Relaxed surfaces of Ba8Cu8O19 (P1)

Miller indices refer to the conventional cell with roughly a = 5.8 Å, b = 9.4 Å, c = 9.9 Å, alpha = 91.3°, beta = 90.5°, gamma = 90.1°. A slab's termination, or an adsorbate's site, needn't be the most stable one. Unless it was free, the lattice is the bulk crystal's, which may come from another functional.

A (1-11) slab (24 Ba, 24 Cu and 57 O atoms, net moment 5.3 μB), relaxed in r2SCAN with the first 41 atoms held:
105
Lattice="10.9028 0 0 -3.2594 10.8865 0 0 0 28.6908" pbc="T T F"
Ba 4.349 1.139 12.041
O 3.626 4.088 12.074
Ba 2.655 6.64 12.108
O 1.831 9.281 12.076
O 9.017 3.742 12.242
O 7.239 9.132 12.318
Ba 6.414 4.515 12.376
Ba 4.607 9.98 12.497
O 7.165 1.864 12.696
O 5.455 7.207 12.764
Cu 8.924 2.265 13.311
Cu 7.201 7.656 13.372
O 2.248 2.081 13.864
Cu 3.484 3.561 13.855
O 0.587 7.558 13.92
Cu 1.675 9.137 13.994
O -0.416 2.842 14.232
O 2.41 10.775 14.211
Ba 0.341 0.127 14.28
O 5.272 2.81 14.276
Ba -1.282 5.547 14.278
O 3.542 8.013 14.313
O -2.148 8.25 14.302
Cu 6.764 1.752 14.521
O 8.486 0.882 14.622
Cu 5.074 7.11 14.565
O 6.77 6.256 14.661
Cu 1.262 3.193 15.127
Cu -0.49 8.564 15.197
O 3.008 3.889 15.616
O 1.201 9.137 15.782
Ba 3.799 0.96 16.033
O 0.4 4.374 16.225
Ba 2.039 6.448 16.155
O -1.285 9.799 16.256
O 6.608 1.969 16.416
Ba 5.637 4.52 16.449
O 4.813 7.162 16.417
Ba 4.072 9.907 16.382
O 1.097 1.623 16.583
O -0.681 7.013 16.659
Ba 3.482 6.757 7.995
Ba 4.767 1.246 8.203
O 5.852 6.189 8.188
O 4.306 4.137 8.324
O 7.243 0.718 8.402
O 2.549 9.494 8.388
Cu 5.918 4.609 9.02
Cu 4.149 9.989 9.128
O -0.874 4.317 9.384
Cu 0.748 5.035 9.648
O -2.372 9.734 9.683
O 2.515 5.307 9.83
Cu 2.063 0.271 9.884
O 2.788 1.929 9.891
Ba 8.405 2.301 9.945
O 7.453 4.865 10.006
Ba 6.784 7.748 9.985
O 5.772 10.196 10.006
O 0.594 10.339 9.964
O 5.512 3.089 10.145
Cu 3.786 3.936 10.115
O 3.792 8.381 10.181
Cu 2.06 9.275 10.167
Cu 9.155 5.388 10.627
Cu 7.404 10.717 10.836
O -0.024 5.91 11.176
O 1.375 0.318 11.683
Ba -0.906 8.552 11.742
Ba 0.815 2.915 11.755
O 8.371 6.505 11.84
O 9.812 1.038 11.875
Ba 9.385 2.43 16.691
Ba 7.598 7.86 16.793
O 6.922 10.689 17.084
O 8.447 5.139 17.162
Cu 1.009 0.183 17.718
Cu -0.728 5.566 17.786
Cu 6.45 1.505 18.207
Cu 4.615 7.046 18.337
O 1.961 10.876 18.331
O 3.545 5.476 18.383
O 2.682 0.652 18.51
Ba 1.668 3.432 18.499
O 5.341 8.694 18.51
Ba -0.022 8.906 18.539
O 8.287 0.793 18.649
O 0.94 6.028 18.583
O 6.538 5.919 18.751
Cu 6.48 10.555 18.891
O -1.156 4.063 18.996
Cu 8.046 4.927 18.965
O -2.723 9.625 18.982
Cu 4.215 1.278 19.362
Cu 2.436 6.653 19.477
O 5.934 1.822 19.978
O 3.416 2.643 20.18
O 4.128 7.104 20.168
O 1.673 8.067 20.244
Ba 3.515 9.833 20.273
Ba 5.063 4.466 20.518
Ba 6.882 7.973 20.488
Ba 8.722 2.315 20.663
O 7.636 4.613 20.705
O 6.096 10.442 20.702

A (1-11) slab (24 Ba, 24 Cu and 57 O atoms, net moment 4.4 μB), relaxed in r2SCAN with the first 42 atoms held:
105
Lattice="10.9028 0 0 -3.2594 10.8865 0 0 0 28.6977" pbc="T T F"
Ba -0.943 8.567 12.014
O 9.895 1.031 12.115
O 8.321 6.493 12.084
Ba 4.349 1.139 12.242
O 3.626 4.088 12.275
Ba 2.655 6.64 12.308
O 1.831 9.281 12.276
O 9.017 3.742 12.442
O 7.239 9.132 12.519
Ba 6.414 4.515 12.576
Ba 4.607 9.98 12.698
O 7.165 1.864 12.897
O 5.455 7.207 12.965
Cu 8.924 2.265 13.512
Cu 7.201 7.656 13.573
O 2.248 2.081 14.065
Cu 3.484 3.561 14.056
O 0.587 7.558 14.121
Cu 1.675 9.137 14.194
O -0.416 2.842 14.433
O 2.41 10.775 14.411
Ba 0.341 0.127 14.481
O 5.272 2.81 14.476
Ba -1.282 5.547 14.479
O 3.542 8.013 14.514
O -2.148 8.25 14.502
Cu 6.764 1.752 14.722
O 8.486 0.882 14.822
Cu 5.074 7.11 14.765
O 6.77 6.256 14.862
Cu 1.262 3.193 15.327
Cu -0.49 8.564 15.398
O 3.008 3.889 15.817
O 1.201 9.137 15.983
Ba 3.799 0.96 16.234
O 0.4 4.374 16.426
Ba 2.039 6.448 16.355
O -1.285 9.799 16.456
O 6.608 1.969 16.616
Ba 5.637 4.52 16.65
O 4.813 7.162 16.618
Ba 4.072 9.907 16.583
O 2.274 0.637 8.01
O 0.767 6.612 8.109
Ba -0.444 8.936 8.091
Ba 1.496 3.255 8.238
Ba 3.364 6.761 8.269
Ba 4.839 1.315 8.445
O 5.828 6.171 8.416
O 7.34 0.676 8.524
O 4.185 4.074 8.526
O 2.497 9.484 8.611
Cu 5.888 4.574 9.223
Cu 4.162 9.975 9.312
O -0.606 4.153 9.742
Cu 0.397 5.822 9.681
O -2.36 9.694 9.717
Cu 1.91 0.442 9.819
O 2.667 2.07 10.124
O 7.487 4.851 10.13
O 2.315 5.01 10.091
Ba 8.364 2.288 10.211
O 0.558 10.169 10.159
O 5.738 10.203 10.235
Ba 6.711 7.679 10.25
O 5.523 3.043 10.379
Cu 3.799 3.943 10.377
O 3.768 8.395 10.419
Cu 2.08 9.253 10.406
Cu 9.183 5.307 10.946
Cu 7.41 10.715 10.98
O -0.01 5.984 11.507
O 1.434 0.36 11.607
Ba 0.808 3.12 11.961
O 1.138 1.674 16.789
O -0.66 7.078 16.897
Ba 9.388 2.385 16.965
O 6.995 10.659 17.023
O 8.548 5.113 17.123
Ba 7.621 7.805 17.111
Cu 0.995 0.214 17.859
Cu -0.713 5.596 17.934
Cu 6.525 1.481 18.467
O 5.168 0.014 18.563
O 3.49 5.513 18.614
Cu 4.621 7.06 18.591
O 2.637 0.628 18.703
O 5.301 8.738 18.727
O 8.192 0.514 18.799
Ba 1.54 3.432 18.808
O 0.92 6.044 18.758
Ba -0.131 8.917 18.842
Cu 6.424 10.314 18.812
Cu 8.107 4.686 18.944
O 6.444 5.305 19
O -1.058 4.138 19.08
O -2.733 9.724 19.058
Cu 4.161 1.318 19.53
Cu 2.392 6.703 19.654
O 5.803 1.888 20.122
O 4.02 7.142 20.348
O 3.368 2.667 20.371
O 1.664 8.13 20.428
Ba 3.53 9.818 20.496
Ba 4.961 4.492 20.755

A (001) slab (16 Ba, 16 Cu and 38 O atoms, net moment 3.6 μB), relaxed in r2SCAN with the first 39 atoms held:
70
Lattice="5.6774 0 0 0.0495 9.2775 0 0 0 35.337" pbc="T T F"
O 5.625 8.993 12.538
O 5.612 4.659 12.558
Ba 2.806 9.182 12.711
Ba 2.791 4.481 12.784
O 1.322 2.148 13.612
O 4.466 2.159 13.649
Cu 0.015 0.93 14.35
Cu 0.033 3.458 14.28
Ba 5.636 6.789 14.301
O 2.744 6.751 14.357
O 4.39 4.383 15.138
O 4.326 0.02 15.193
O 1.343 4.486 15.203
O 1.351 9.231 15.376
Cu 2.835 8.148 15.683
Ba 2.837 2.282 15.892
Cu 2.777 5.572 15.91
O 3.809 6.987 16.75
O 2.724 4.592 17.454
Ba 5.591 4.351 17.654
Ba 5.591 8.977 17.683
O 1.625 1.903 18.481
O 4.121 1.907 18.459
Cu 2.838 0.706 19.184
Cu 2.84 3.205 19.151
Ba 2.757 6.498 19.286
O 5.548 6.573 19.304
O 1.553 9.007 19.885
O 1.503 4.075 20.015
O 4.148 8.899 20.043
O 4.145 4.225 20.093
Cu 5.583 5.285 20.768
Cu 5.586 7.828 20.755
Ba 5.618 1.946 20.856
O 1.028 6.581 21.539
O 5.514 4.394 22.342
O 5.527 8.728 22.322
Ba 2.707 8.917 22.494
Ba 2.693 4.216 22.567
Ba 0.094 0.275 8.175
O 1.789 2.126 8.792
O 4.252 2.118 8.871
Cu 2.971 0.925 9.475
Cu 2.986 3.405 9.46
O 5.612 6.881 9.489
Ba 2.746 6.661 9.551
O 1.671 9.189 10.092
O 1.649 4.36 10.201
O 4.264 9.041 10.18
O 4.139 4.541 10.382
Cu 5.679 5.522 10.911
Cu 5.667 8.05 10.985
Ba 0.069 2.333 11.135
O 1.17 6.81 11.702
O 1.242 1.911 23.432
O 4.377 1.877 23.46
Cu 5.605 0.615 24.135
Cu 5.602 3.162 24.091
Ba 5.526 6.605 24.077
O 2.539 6.35 24.219
O 4.228 8.951 24.837
O 4.251 4.044 24.93
O 1.336 8.922 25.066
O 1.139 4.165 25.161
Cu 2.774 7.795 25.483
Ba 2.734 1.918 25.626
Cu 2.602 5.206 25.763
O 3.745 6.527 26.456
Ba 5.269 4.644 27.238
O 2.693 4.152 27.264
